Relaxed point defects in NaLiAl3SbTe4 (Pm)

Each is one defect in a periodic cell, named by the atoms that it adds and removes. Nearby atoms may have rearranged, and its site needn't be the most stable one. Unless it was free, the lattice is the bulk crystal's, which may come from another functional.

One interstitial Sb atom (Al24Li8Na8Sb9Te32, charge -3), loosely relaxed in r2SCAN+rVV10:
81
Lattice="0.0167 8.5048 -7.148 0.0167 -8.5048 -7.148 -19.962 0 -0.058" pbc="T T T"
Li -6.601 -0.106 -14.046
Al -16.848 -0.193 -11.74
Al -13.148 -2.317 -11.624
Al -13.222 2.012 -11.605
Li -9.557 -0.256 -11.542
Al -5.538 -2.161 -11.42
Na -0.874 -0.014 -11.316
Al -4.476 2.47 -11.328
Te -1.822 2.861 -11.157
Te -6.941 -0.033 -11.075
Te -18.168 1.941 -10.988
Te -18.347 -2.227 -10.886
Te -10.699 -2.547 -10.807
Te -10.754 2.035 -10.752
Sb -14.412 -0.178 -10.7
Sb -14.529 4.148 -10.711
Te -3.142 -1.911 -10.474
Te -6.788 -4.032 -10.048
Sb -4.76 1.904 -8.796
Al -2.254 2.512 -8.597
Al -3.641 -0.433 -8.405
Al -2.691 -6.402 -8.216
Al -10.781 -2.362 -8.206
Li -6.907 0.136 -8.153
Al -10.783 6.322 -8.245
Al -10.73 -6.516 -8.102
Al -10.725 2.025 -8.135
Li -6.703 3.862 -8.081
Na -19.061 6.356 -8.148
Al -14.486 -4.391 -8.048
Al -14.435 -0.13 -8.021
Na -18.865 2.19 -7.983
Al -14.492 4.115 -8.02
Te -1.028 -4.469 -7.874
Al -2.889 6.339 -7.827
Na -18.925 -6.57 -7.681
Na -19.02 -2.159 -7.732
Te -1.199 0.176 -7.569
Te -9.542 -0.223 -7.361
Te -9.454 4.239 -7.411
Te -16.927 -4.341 -7.269
Li -6.598 -4.122 -7.224
Te -16.897 -0.021 -7.24
Te -16.935 4.271 -7.173
Sb -13.188 6.241 -7.158
Te -16.905 8.322 -7.194
Sb -13.198 -6.505 -7.137
Te -9.482 -4.409 -7.135
Sb -13.199 -2.287 -7.14
Sb -13.165 2.009 -7.11
Te -9.557 8.368 -7.128
Te -1.27 4.396 -7.036
Te -5.297 5.945 -6.881
Te -4.919 -6.335 -6.8
Te -5.286 -1.707 -6.733
Te -7.033 2.028 -5.969
Na -3.054 -3.582 -5.945
Al -16.982 -4.354 -4.679
Li -8.831 0.248 -4.657
Li -8.878 3.786 -4.673
Al -16.983 -0.135 -4.64
Al -17.033 4.124 -4.578
Al -13.166 -2.26 -4.46
Li -9.284 -4.307 -4.377
Na -1.049 0.142 -4.424
Al -13.208 1.983 -4.426
Al -5.419 -1.73 -4.051
Te -18.494 -2.236 -4.034
Te -6.541 -4.095 -3.856
Te -18.398 1.966 -3.79
Al -5.83 2.182 -3.768
Na -1.085 4.33 -3.82
Te -10.682 -2.07 -3.697
Sb -14.54 -0.153 -3.571
Te -10.745 1.975 -3.568
Te -3.231 2.147 -3.639
Sb -14.562 4.106 -3.577
Te -2.968 -1.965 -3.274
Te -6.827 -0.024 -2.696
Al -14.489 -0.136 -0.889
Te -1.436 -0.058 -0.123

One interstitial Sb atom (Al24Li8Na8Sb9Te32, charge +2, atomic moments summing to 0.5 μB), loosely relaxed in r2SCAN+rVV10:
81
Lattice="0.0167 8.5048 -7.148 0.0167 -8.5048 -7.148 -19.962 0 -0.058" pbc="T T T"
Al -16.93 -0.05 -11.847
Li -9.333 0.013 -11.676
Al -13.14 -2.139 -11.559
Al -5.39 2.126 -11.566
Al -5.406 -2.124 -11.542
Al -13.179 2.126 -11.537
Na -1.005 -0.021 -11.305
Te -18.438 2.128 -11.24
Te -18.407 -2.121 -11.018
Te -6.753 0.009 -10.765
Te -10.691 -2.114 -10.704
Sb -14.517 -0.025 -10.692
Te -10.719 2.127 -10.707
Sb -14.514 4.28 -10.696
Sb -14.449 -4.259 -10.648
Te -3.009 -2.122 -10.579
Te -2.982 2.126 -10.631
Sb -16.648 2.124 -8.62
Al -10.641 -6.379 -8.09
Li -6.641 -4.261 -8.052
Al -10.578 -2.14 -8.094
Al -10.622 2.127 -8.102
Al -10.578 6.393 -8.093
Al -2.914 -6.379 -8.019
Al -14.379 -4.263 -7.976
Na -19.184 -2.165 -7.991
Al -2.954 -2.164 -7.991
Al -14.29 -0.073 -8.01
Li -6.649 0.013 -8.044
Al -2.927 2.126 -8.047
Li -6.649 4.242 -8.041
Al -14.29 4.323 -8.013
Na -19.182 6.419 -7.989
Al -2.955 6.417 -7.994
Na -18.997 -6.379 -7.845
Te -16.891 -4.185 -7.283
Te -1.485 -0.022 -7.296
Te -1.482 4.275 -7.3
Te -9.291 -4.274 -7.249
Te -1.461 -4.263 -7.249
Te -9.316 0.008 -7.233
Te -9.317 4.245 -7.232
Sb -13.103 -6.375 -7.06
Sb -13.027 -2.179 -7.078
Te -16.815 -0.305 -7.093
Sb -13.107 2.126 -7.092
Te -16.814 4.555 -7.094
Sb -13.027 6.429 -7.078
Te -5.305 -6.378 -7.041
Te -5.339 -2.126 -7.017
Na -19.307 2.124 -6.97
Te -5.3 2.128 -7.029
Te -5.34 6.384 -7.016
Al -16.947 -4.2 -4.698
Li -9.347 -4.266 -4.528
Li -9.345 -0.005 -4.511
Li -9.344 4.256 -4.51
Al -13.156 -2.11 -4.412
Al -5.423 -2.132 -4.396
Al -16.927 -0.01 -4.432
Al -13.163 2.124 -4.41
Al -5.376 2.126 -4.407
Al -16.926 4.264 -4.431
Na -1.02 -4.233 -4.155
Na -1.033 -0.063 -4.207
Na -1.031 4.313 -4.209
Te -18.424 -2.129 -3.869
Te -18.416 2.127 -3.885
Te -6.766 -4.262 -3.612
Te -10.707 -2.14 -3.556
Te -6.752 0.01 -3.625
Te -10.713 2.126 -3.559
Te -6.753 4.24 -3.617
Sb -14.47 0.007 -3.496
Te -2.963 2.125 -3.465
Te -3.027 -2.136 -3.434
Li -6.658 0.011 -0.909
Al -14.393 0.012 -0.825
Te -16.905 -0.065 -0.136
Te -9.306 0.022 -0.1
Te -1.477 0.01 -0.104

One interstitial Sb atom (Al24Li8Na8Sb9Te32, charge -2, atomic moments summing to 0.5 μB), loosely relaxed in r2SCAN+rVV10:
81
Lattice="0.0167 8.5048 -7.148 0.0167 -8.5048 -7.148 -19.962 0 -0.058" pbc="T T T"
Al -16.902 -0.096 -11.719
Al -13.171 -2.232 -11.64
Li -9.459 -0.108 -11.585
Al -13.221 2.065 -11.622
Na -0.823 -0.231 -11.513
Al -5.373 -2.146 -11.419
Al -4.942 2.148 -11.157
Te -18.328 2.023 -11.051
Te -6.751 0.058 -10.988
Te -2.243 2.373 -11.017
Te -18.327 -2.196 -10.873
Te -10.697 -2.379 -10.827
Te -10.75 2.103 -10.763
Sb -14.447 -0.099 -10.708
Sb -14.541 4.187 -10.719
Te -3.079 -1.938 -10.296
Te -6.802 -4.024 -10.24
Sb -4.676 1.977 -8.386
Al -2.14 2.402 -8.372
Al -2.758 -6.398 -8.212
Al -10.78 -2.312 -8.219
Al -3.602 -0.45 -8.205
Na -18.963 6.373 -8.172
Al -10.774 6.378 -8.227
Al -10.695 -6.467 -8.121
Al -14.471 -4.348 -8.057
Li -6.87 -0.037 -8.084
Al -10.719 2.068 -8.149
Li -6.766 4.068 -8.077
Al -14.412 -0.084 -8.032
Na -18.781 2.136 -7.997
Al -14.465 4.166 -8.032
Al -2.823 6.29 -7.879
Na -18.907 -6.555 -7.767
Te -1.069 -4.507 -7.764
Na -19.026 -2.195 -7.711
Li -6.588 -4.19 -7.502
Te -9.526 -0.181 -7.382
Te -9.465 4.285 -7.387
Te -16.911 -4.349 -7.274
Te -16.871 -0.061 -7.259
Te -1.16 0.124 -7.334
Sb -13.161 -6.457 -7.153
Te -9.432 -4.35 -7.198
Te -16.907 4.274 -7.193
Sb -13.184 6.307 -7.168
Te -16.892 8.366 -7.173
Te -9.482 8.419 -7.161
Li -6.587 8.407 -7.205
Sb -13.185 -2.246 -7.145
Sb -13.152 2.057 -7.12
Te -1.153 4.416 -7.034
Te -5.221 6.017 -6.871
Te -5.008 -6.354 -6.831
Te -5.285 -1.878 -6.716
Te -6.929 2.016 -6.143
Na -3.169 -3.916 -5.807
Al -16.998 -4.328 -4.685
Al -16.974 -0.086 -4.661
Li -9.059 3.986 -4.664
Li -9.017 0.122 -4.648
Al -17.005 4.17 -4.597
Li -9.346 -4.255 -4.462
Al -13.197 -2.206 -4.467
Al -13.196 2.039 -4.44
Na -1.017 0.04 -4.185
Al -5.429 -1.881 -4.066
Te -18.476 -2.188 -4.042
Al -5.777 2.165 -3.885
Te -18.384 2.02 -3.824
Te -6.668 -4.204 -3.737
Te -10.708 -2.041 -3.686
Te -3.21 2.125 -3.665
Na -1.024 4.285 -3.74
Sb -14.54 -0.087 -3.577
Te -10.718 2.042 -3.592
Sb -14.537 4.166 -3.587
Te -2.972 -2.163 -3.321
Te -6.842 -0.051 -2.872
Al -14.486 -0.074 -0.896
Te -1.424 -0.066 -0.263

One interstitial Al atom (Al25Li8Na8Sb8Te32, charge +3), relaxed in r2SCAN+rVV10:
81
Lattice="0.0167 8.5048 -7.148 0.0167 -8.5048 -7.148 -19.962 0 -0.058" pbc="T T T"
Al -16.913 -0.089 -11.767
Li -9.298 -0.032 -11.658
Al -13.108 2.121 -11.62
Al -13.173 -2.165 -11.509
Al -5.406 -2.122 -11.521
Al -5.371 2.125 -11.536
Na -1.02 -0.059 -11.314
Te -18.385 -2.169 -11.045
Sb -14.53 -4.275 -10.666
Te -10.736 -2.134 -10.684
Te -6.738 0.011 -10.723
Sb -14.494 0.051 -10.656
Te -18.125 2.128 -10.653
Te -10.68 2.121 -10.746
Sb -14.498 4.187 -10.651
Te -6.738 4.24 -10.729
Te -3.012 -2.141 -10.561
Te -2.948 2.126 -10.619
Al -16.166 2.143 -8.755
Na -19.092 -6.375 -8.074
Al -10.635 -6.38 -8.106
Al -10.608 -2.167 -8.07
Al -10.632 2.127 -8.141
Al -10.606 6.417 -8.076
Al -2.933 -6.376 -7.991
Al -14.492 -4.288 -7.979
Li -6.626 -4.259 -8.046
Na -19.165 -2.16 -7.975
Al -2.947 -2.165 -7.976
Al -14.255 -0.104 -7.964
Li -6.648 0.004 -8.001
Al -2.913 2.125 -8.033
Li -6.649 4.248 -8.005
Al -14.255 4.356 -7.956
Na -19.167 6.43 -7.987
Al -2.947 6.42 -7.977
Te -16.836 -0.068 -7.302
Te -1.463 -0.026 -7.296
Na -19.255 2.13 -7.255
Te -16.84 4.343 -7.296
Te -1.462 4.28 -7.301
Te -9.304 -4.28 -7.236
Te -1.449 -4.271 -7.243
Te -16.977 -4.236 -7.2
Te -9.367 0.002 -7.239
Te -9.366 4.251 -7.238
Te -16.972 8.502 -7.196
Sb -13.123 -6.377 -7.128
Sb -13.113 2.125 -7.077
Te -5.318 -6.377 -7.007
Sb -13.076 -2.25 -7.041
Te -5.329 -2.134 -6.99
Te -5.289 2.128 -7.019
Te -5.329 6.384 -6.992
Sb -13.07 6.497 -7.042
Al -16.932 -4.163 -4.623
Al -16.955 0.033 -4.599
Al -16.957 4.226 -4.594
Li -9.316 -4.229 -4.51
Li -9.336 -0.009 -4.518
Li -9.335 4.258 -4.516
Al -13.194 -2.095 -4.357
Al -5.422 -2.13 -4.372
Al -13.171 2.121 -4.382
Al -5.388 2.126 -4.398
Na -1.026 -4.198 -4.162
Na -1.08 -0.034 -4.235
Na -1.077 4.284 -4.238
Te -18.464 2.128 -4.035
Te -18.401 -2.077 -3.909
Te -6.769 0.01 -3.613
Te -10.717 2.124 -3.572
Te -6.767 4.243 -3.612
Te -10.754 -2.125 -3.541
Sb -14.551 0.014 -3.512
Te -3.027 -2.122 -3.414
Te -2.989 2.127 -3.434
Li -6.64 0.007 -0.899
Al -14.504 0.034 -0.826
Te -9.318 0.023 -0.09
Te -1.467 0.022 -0.096

One interstitial Al atom (Al25Li8Na8Sb8Te32, charge +2, atomic moments summing to 0.4 μB), loosely relaxed in r2SCAN+rVV10:
81
Lattice="0.0167 8.5048 -7.148 0.0167 -8.5048 -7.148 -19.962 0 -0.058" pbc="T T T"
Te -16.942 0.001 -14.334
Al -16.915 -0.068 -11.751
Li -9.319 -0.014 -11.663
Al -13.144 2.123 -11.589
Al -13.164 -2.153 -11.543
Al -5.396 -2.122 -11.531
Al -5.371 2.126 -11.542
Na -0.962 -0.039 -11.294
Te -18.397 -2.159 -11.022
Sb -14.517 -4.262 -10.663
Te -10.712 -2.133 -10.701
Sb -14.482 0.005 -10.671
Te -6.738 0.01 -10.738
Te -18.209 2.126 -10.697
Te -10.697 2.125 -10.728
Sb -14.482 4.243 -10.675
Te -6.738 4.245 -10.743
Te -2.996 -2.127 -10.575
Te -2.95 2.124 -10.626
Al -16.198 2.131 -8.762
Al -10.655 -6.379 -8.103
Al -10.627 -2.156 -8.089
Al -10.651 2.126 -8.118
Al -10.625 6.407 -8.089
Na -19.044 -6.376 -8.048
Al -2.928 -6.378 -7.994
Al -14.471 -4.274 -7.975
Li -6.651 -4.258 -8.041
Al -2.939 -2.161 -7.987
Al -14.297 -0.08 -7.996
Li -6.664 0.007 -8.01
Al -2.911 2.126 -8.037
Li -6.665 4.247 -8.014
Al -14.297 4.331 -7.997
Na -19.126 6.433 -7.96
Al -2.939 6.414 -7.986
Na -19.127 -2.174 -7.95
Te -16.868 -0.096 -7.258
Te -1.465 -0.022 -7.294
Te -1.463 4.274 -7.297
Te -16.868 4.353 -7.255
Te -9.316 -4.274 -7.239
Te -1.457 -4.269 -7.237
Te -16.957 -4.249 -7.184
Te -9.358 -0.001 -7.241
Na -19.206 2.127 -7.247
Te -9.357 4.253 -7.24
Sb -13.131 -6.377 -7.109
Sb -13.085 -2.206 -7.065
Sb -13.128 2.126 -7.081
Sb -13.083 6.452 -7.066
Te -5.319 -6.377 -7.016
Te -5.327 -2.13 -7.006
Te -5.291 2.129 -7.024
Te -5.328 6.383 -7.006
Al -16.934 -4.183 -4.601
Al -16.949 0.017 -4.582
Al -16.952 4.238 -4.579
Li -9.336 -4.241 -4.514
Li -9.35 0 -4.519
Li -9.348 4.249 -4.518
Al -13.182 -2.099 -4.392
Al -5.411 -2.129 -4.384
Al -13.194 2.122 -4.389
Al -5.384 2.128 -4.4
Na -1.043 -0.032 -4.222
Na -1.036 4.285 -4.224
Na -0.976 -4.22 -4.142
Te -18.456 2.126 -3.996
Te -18.416 -2.087 -3.88
Te -10.729 -2.122 -3.552
Te -6.76 0.009 -3.621
Te -10.73 2.125 -3.57
Te -6.76 4.246 -3.614
Sb -14.538 0.006 -3.505
Te -3.012 -2.13 -3.427
Te -2.983 2.128 -3.439
Li -6.665 0.007 -0.897
Al -14.487 0.02 -0.819
Te -9.33 0.02 -0.094
Te -1.472 0.019 -0.092

Te in place of one Na atom (Al24Li8Na7Sb8Te33, charge +1), relaxed in r2SCAN+rVV10:
80
Lattice="0.0167 8.5048 -7.148 0.0167 -8.5048 -7.148 -19.962 0 -0.058" pbc="T T T"
Al -16.994 -0.012 -11.802
Li -9.352 0.005 -11.673
Al -5.363 -2.137 -11.563
Al -5.389 2.123 -11.577
Al -13.226 -2.12 -11.541
Al -13.233 2.11 -11.536
Na -1 -0.017 -11.384
Te -18.482 2.117 -11.333
Te -18.451 -2.101 -10.96
Te -6.741 -0.012 -10.79
Te -10.758 -2.11 -10.716
Sb -14.592 -0.004 -10.671
Te -10.766 2.121 -10.712
Sb -14.584 4.232 -10.681
Sb -14.503 -4.252 -10.633
Te -2.957 -2.183 -10.617
Te -2.987 2.112 -10.627
Al -10.722 -6.38 -8.096
Li -6.707 -4.257 -8.052
Al -10.702 -2.098 -8.101
Li -6.695 0.012 -8.057
Al -10.717 2.118 -8.103
Li -6.69 4.236 -8.051
Al -10.704 6.343 -8.097
Al -2.94 -6.362 -8.044
Al -14.431 -4.248 -7.967
Na -19.245 -2.13 -7.984
Al -2.943 -2.143 -8.017
Al -14.47 0.004 -8.009
Al -2.905 2.122 -8.036
Al -14.447 4.222 -8.023
Al -2.946 6.402 -8.047
Na -19.2 6.396 -7.865
Te -18.595 2.132 -7.485
Na -18.892 -6.351 -7.422
Te -9.403 -4.245 -7.256
Te -1.487 4.27 -7.289
Te -1.496 -4.261 -7.241
Te -16.899 -3.982 -7.215
Te -9.376 0.015 -7.245
Te -1.5 -0.01 -7.234
Te -9.38 4.226 -7.246
Te -16.894 8.302 -7.235
Sb -13.177 -6.387 -7.06
Te -5.342 -6.386 -7.055
Sb -13.164 -2.111 -7.077
Te -5.349 -2.123 -7.052
Sb -13.194 2.111 -7.07
Te -5.31 2.121 -7.057
Sb -13.168 6.344 -7.074
Te -17.003 -0.122 -7.028
Te -16.969 4.355 -7.033
Te -5.333 6.365 -7.041
Al -17.019 -4.245 -4.636
Li -9.382 -4.262 -4.526
Li -9.391 -0.008 -4.508
Li -9.384 4.262 -4.51
Al -13.24 -2.153 -4.398
Al -5.411 -2.127 -4.427
Al -13.241 2.117 -4.391
Al -5.409 2.122 -4.433
Al -17.026 -0.01 -4.324
Al -17.015 4.24 -4.334
Na -0.91 4.163 -4.219
Na -0.978 -4.255 -4.134
Na -0.918 0.032 -4.139
Te -18.449 -2.169 -3.731
Te -6.774 -4.257 -3.64
Te -10.775 -2.144 -3.564
Te -6.778 -0.002 -3.641
Te -10.773 2.127 -3.567
Te -6.771 4.249 -3.642
Te -3.005 -2.107 -3.493
Sb -14.523 -0.021 -3.493
Te -18.34 2.122 -3.458
Te -3.011 2.119 -3.486
Li -6.724 -0.016 -0.899
Al -14.44 -0.021 -0.829
Te -1.501 0.019 -0.164
Te -9.42 -0.014 -0.109

Te in place of one Na atom (Al24Li8Na7Sb8Te33, charge +3), relaxed in r2SCAN+rVV10:
80
Lattice="0.0167 8.5048 -7.148 0.0167 -8.5048 -7.148 -19.962 0 -0.058" pbc="T T T"
Te -16.996 0.108 -14.182
Al -5.423 -2.132 -11.552
Al -16.938 -0.078 -11.564
Li -9.375 -0.003 -11.631
Al -13.189 2.111 -11.556
Al -5.458 2.122 -11.592
Al -13.186 -2.169 -11.494
Na -1.026 -0.023 -11.254
Te -18.481 -2.156 -10.952
Te -6.778 -0.011 -10.764
Te -10.736 -2.145 -10.674
Te -10.76 2.123 -10.667
Te -3.029 2.116 -10.709
Sb -14.556 -4.256 -10.571
Te -3.016 -2.159 -10.601
Sb -14.485 -0.017 -10.637
Te -18.332 2.117 -10.631
Sb -14.474 4.248 -10.647
Na -19.201 -6.351 -8.144
Al -10.677 -6.384 -8.072
Li -6.7 -4.204 -8.067
Al -10.685 -2.142 -8.064
Al -10.71 2.114 -8.056
Al -2.882 2.128 -8.132
Al -10.702 6.38 -8.061
Al -3.016 -6.376 -7.995
Al -2.929 -2.169 -8.019
Al -14.343 -0.019 -7.994
Li -6.687 0.034 -8.029
Al -14.323 4.236 -8.005
Li -6.693 4.218 -8.022
Al -2.925 6.427 -8.033
Al -14.503 -4.274 -7.879
Na -19.257 -2.323 -7.948
Na -19.204 6.577 -7.863
Te -18.407 2.111 -7.6
Te -1.351 0.014 -7.461
Te -1.346 4.248 -7.487
Te -9.374 -4.258 -7.211
Te -1.531 -4.295 -7.182
Te -16.897 -0.409 -7.224
Te -9.392 -0.006 -7.214
Te -9.408 4.244 -7.217
Te -16.871 4.596 -7.228
Sb -13.154 -6.388 -7.067
Te -5.425 -6.383 -7.069
Te -17.004 -4.267 -7.02
Sb -13.161 -2.163 -7.024
Te -5.306 -2.092 -7.025
Sb -13.185 2.109 -6.983
Te -5.229 2.125 -7.049
Te -5.296 6.341 -7.025
Sb -13.182 6.396 -7.022
Li -9.391 -4.257 -4.484
Al -16.949 -0.129 -4.538
Li -9.381 0.012 -4.492
Li -9.38 4.232 -4.496
Al -16.944 4.351 -4.542
Al -16.957 -4.174 -4.392
Al -5.449 -2.127 -4.404
Na -1.123 -0.041 -4.401
Al -5.378 2.124 -4.426
Na -1.131 4.275 -4.437
Al -13.199 -2.1 -4.349
Te -18.442 2.113 -4.332
Al -13.255 2.115 -4.301
Na -1.03 -4.24 -4.065
Te -18.494 -2.108 -3.746
Te -6.794 -4.252 -3.611
Te -6.774 0.021 -3.642
Te -6.775 4.229 -3.646
Te -10.753 -2.117 -3.522
Te -3.04 -2.108 -3.466
Te -10.785 2.123 -3.531
Sb -14.576 -0.018 -3.424
Te -2.98 2.124 -3.439
Li -6.722 -0.059 -0.913
Al -14.531 0.01 -0.734
Te -9.403 -0.011 -0.061
Te -1.535 0.047 -0.061

Te in place of one Na atom (Al24Li8Na7Sb8Te33, charge -1), relaxed in r2SCAN+rVV10:
80
Lattice="0.0167 8.5048 -7.148 0.0167 -8.5048 -7.148 -19.962 0 -0.058" pbc="T T T"
Te -16.86 0.045 -14.291
Te -1.838 -0.693 -13.197
Al -17.013 0.014 -11.705
Al -5.535 -2.2 -11.56
Li -9.391 -0.001 -11.638
Al -5.224 2.078 -11.629
Al -13.242 -2.128 -11.454
Al -13.252 2.092 -11.457
Te -18.47 2.169 -11.064
Te -18.393 -2.139 -10.95
Te -6.76 0.031 -10.845
Sb -14.51 -4.281 -10.574
Te -3.123 -2.191 -10.629
Te -10.753 -2.122 -10.64
Sb -14.599 -0.017 -10.56
Te -2.88 1.949 -10.622
Te -10.763 2.108 -10.647
Sb -14.523 4.237 -10.554
Al -2.76 -6.149 -8.321
Li -6.806 4.073 -8.174
Li -6.708 -0.119 -8.113
Al -2.978 2.056 -8.051
Al -10.691 -6.395 -8.02
Al -10.673 -2.13 -8.025
Na -19.021 -1.974 -7.95
Al -2.948 -2.021 -8.025
Al -10.727 2.091 -8.034
Na -18.991 2.183 -8.014
Al -10.687 6.361 -8.027
Li -6.598 -4.406 -7.944
Al -14.401 -4.272 -7.898
Al -14.517 -0.033 -7.872
Al -14.455 4.233 -7.879
Al -3.056 6.176 -7.731
Na -19.121 6.436 -7.389
Na -18.708 -6.052 -7.33
Te -1.458 -4.063 -7.338
Te -1.501 4.077 -7.297
Te -9.336 -4.272 -7.2
Te -9.33 -0.006 -7.213
Te -1.501 0.014 -7.241
Te -9.375 4.208 -7.21
Te -5.066 -6.523 -7.122
Te -5.422 2.026 -7.127
Te -16.921 4.293 -7.1
Sb -13.137 -6.412 -6.989
Te -16.797 -3.898 -7.019
Te -5.324 -2.177 -6.989
Sb -13.118 -2.131 -7.013
Te -16.967 0.127 -7.016
Sb -13.169 2.084 -7.004
Te -5.562 6.155 -7.027
Sb -13.126 6.347 -6.984
Li -9.377 -4.283 -4.465
Li -9.406 -0.025 -4.48
Al -5.512 2.143 -4.503
Li -9.462 4.236 -4.483
Al -16.961 4.253 -4.498
Al -16.988 -4.197 -4.441
Al -17.049 0.008 -4.409
Al -13.239 -2.152 -4.334
Al -5.361 -2.123 -4.345
Al -13.245 2.087 -4.327
Na -0.964 0.007 -4.21
Na -0.883 4.356 -4.23
Na -1.09 -4.198 -4.145
Te -6.699 -4.327 -3.732
Te -3.073 2.258 -3.749
Te -18.439 -2.128 -3.589
Te -6.795 -0.014 -3.625
Te -18.379 2.19 -3.619
Te -10.754 -2.151 -3.497
Te -10.768 2.093 -3.492
Te -6.888 4.194 -3.547
Sb -14.562 -0.033 -3.428
Te -3.038 -2.031 -3.211
Te -0.815 0.617 -1.123
Li -6.636 -0.052 -0.892
Al -14.435 -0.04 -0.755
Te -9.34 -0.016 -0.072

Te in place of one Na atom (Al24Li8Na7Sb8Te33, charge -3), loosely relaxed in r2SCAN+rVV10:
80
Lattice="0.0167 8.5048 -7.148 0.0167 -8.5048 -7.148 -19.962 0 -0.058" pbc="T T T"
Te -19.856 -1.153 -12.241
Al -5.474 -2.07 -11.674
Li -9.435 -0.013 -11.681
Al -5.336 2.198 -11.75
Al -17.451 -0.388 -11.639
Al -13.326 -2.08 -11.416
Al -13.222 2.084 -11.446
Te -6.816 0.114 -10.963
Te -2.937 1.978 -10.882
Na -0.546 -3.817 -10.847
Te -3.105 -1.936 -10.795
Te -10.801 -2.101 -10.654
Sb -14.716 0.058 -10.657
Te -18.426 2.148 -10.749
Te -10.702 2.141 -10.69
Sb -14.338 -4.412 -10.586
Sb -14.489 4.236 -10.485
Te -17.285 -2.398 -9.842
Al -3.114 -6.208 -8.432
Al -2.965 2.186 -8.283
Li -6.789 -4.152 -8.238
Al -2.972 -2.002 -8.226
Li -6.809 0.032 -8.239
Li -6.753 4.342 -8.21
Al -3.014 6.451 -8.23
Al -10.702 -6.386 -8.053
Al -10.734 2.111 -8.086
Al -10.744 6.342 -8.056
Al -10.804 -2.145 -8.046
Al -14.526 -0.002 -7.99
Al -14.558 -4.286 -7.922
Na -19.079 2.116 -7.751
Al -14.518 4.253 -7.797
Na -19.028 6.362 -7.812
Te -1.589 -4.179 -7.497
Te -1.62 4.318 -7.418
Te -9.371 -4.23 -7.255
Na -19.014 -2.195 -7.267
Te -1.615 0.09 -7.272
Te -5.436 2.172 -7.333
Te -9.36 4.227 -7.266
Te -5.458 -6.26 -7.248
Te -5.404 -2.053 -7.244
Te -9.409 -0.03 -7.242
Te -5.418 6.442 -7.184
Te -16.807 8.342 -7.073
Sb -13.117 -6.328 -6.985
Sb -13.259 -2.144 -7.027
Te -16.927 0.055 -6.958
Sb -13.16 2.091 -7.035
Sb -13.144 6.364 -6.959
Te -16.94 -4.531 -6.91
Te -16.968 4.229 -6.91
Na -19.202 -6.825 -6.71
Al -5.458 2.246 -4.716
Al -5.403 -2.068 -4.634
Li -9.524 4.289 -4.55
Li -9.391 -4.233 -4.526
Li -9.32 -0.088 -4.515
Al -16.985 0.032 -4.37
Al -13.078 2.012 -4.365
Al -16.959 -4.344 -4.33
Al -13.281 -2.154 -4.338
Al -16.859 4.115 -4.295
Na -0.914 -4.326 -4.143
Na -1.055 0.22 -3.929
Te -3.061 2.523 -3.872
Te -6.748 -4.183 -3.787
Te -6.692 0.08 -3.778
Te -6.895 4.294 -3.82
Te -18.422 -2.143 -3.741
Te -3.015 -2.134 -3.709
Te -10.778 -2.141 -3.53
Te -10.602 2.047 -3.526
Te -18.378 2.082 -3.459
Sb -14.5 -0.013 -3.395
Li -6.758 0.063 -1.03
Al -14.406 0.025 -0.71
Te -1.751 0.21 -0.619
Te -9.383 -0.036 -0.109

Te in place of one Na atom (Al24Li8Na7Sb8Te33, charge -2, atomic moments summing to 0.6 μB), loosely relaxed in r2SCAN+rVV10:
80
Lattice="0.0167 8.5048 -7.148 0.0167 -8.5048 -7.148 -19.962 0 -0.058" pbc="T T T"
Te -19.854 -1.069 -12.267
Al -17.389 -0.177 -11.774
Li -9.428 -0.007 -11.665
Al -5.458 -2.11 -11.574
Al -5.344 2.157 -11.616
Al -13.324 -2.071 -11.475
Al -13.274 2.085 -11.468
Te -6.82 0.06 -10.866
Te -18.428 2.228 -10.945
Te -10.817 -2.1 -10.67
Te -3.099 -2 -10.658
Sb -14.749 0.034 -10.682
Te -2.944 1.941 -10.745
Te -10.765 2.12 -10.69
Sb -14.403 -4.355 -10.618
Sb -14.5 4.263 -10.538
Te -17.767 -2.368 -10.145
Al -3.079 -6.249 -8.257
Al -2.957 2.152 -8.154
Al -10.684 -6.379 -8.057
Li -6.74 -4.199 -8.145
Al -10.748 -2.12 -8.059
Al -2.959 -2.038 -8.093
Li -6.751 0.002 -8.144
Al -10.729 2.119 -8.082
Li -6.724 4.315 -8.107
Al -10.723 6.357 -8.065
Al -2.971 6.4 -8.106
Al -14.517 0.002 -8.007
Al -14.45 -4.278 -7.946
Na -19.053 2.11 -7.924
Al -14.519 4.264 -7.852
Na -19.007 6.364 -7.881
Te -1.559 -4.212 -7.396
Na -19.067 -2.116 -7.273
Te -9.365 4.235 -7.254
Te -1.57 4.268 -7.307
Na -19.014 -6.521 -7.226
Te -9.359 -4.229 -7.247
Te -9.379 -0.003 -7.236
Te -1.582 0.062 -7.178
Te -5.41 2.147 -7.205
Te -16.819 8.405 -7.184
Te -5.425 -6.309 -7.116
Sb -13.197 -2.116 -7.053
Te -5.382 -2.095 -7.115
Sb -13.173 2.109 -7.064
Te -5.368 6.409 -7.077
Sb -13.109 -6.354 -7.005
Te -16.872 -4.312 -7.041
Te -16.934 0.068 -7.042
Te -16.977 4.237 -6.981
Sb -13.148 6.374 -7.011
Al -5.457 2.196 -4.587
Al -16.936 -4.26 -4.452
Li -9.406 -4.27 -4.514
Al -5.415 -2.112 -4.5
Al -17 0.023 -4.452
Li -9.333 -0.049 -4.506
Li -9.503 4.284 -4.532
Al -13.245 -2.138 -4.367
Al -13.137 2.053 -4.39
Al -16.908 4.108 -4.374
Na -1.003 -4.377 -4.262
Na -0.722 4.575 -4.056
Na -1.059 0.144 -3.963
Te -18.459 -2.13 -3.83
Te -6.773 -4.232 -3.684
Te -6.719 0.04 -3.678
Te -3.067 2.418 -3.701
Te -6.884 4.262 -3.729
Te -3.02 -2.178 -3.572
Te -10.756 -2.136 -3.539
Sb -14.522 -0.009 -3.46
Te -18.401 2.073 -3.544
Te -10.668 2.072 -3.531
Li -6.72 0.024 -0.936
Al -14.396 0.027 -0.785
Te -1.659 0.151 -0.487
Te -9.372 -0.023 -0.095
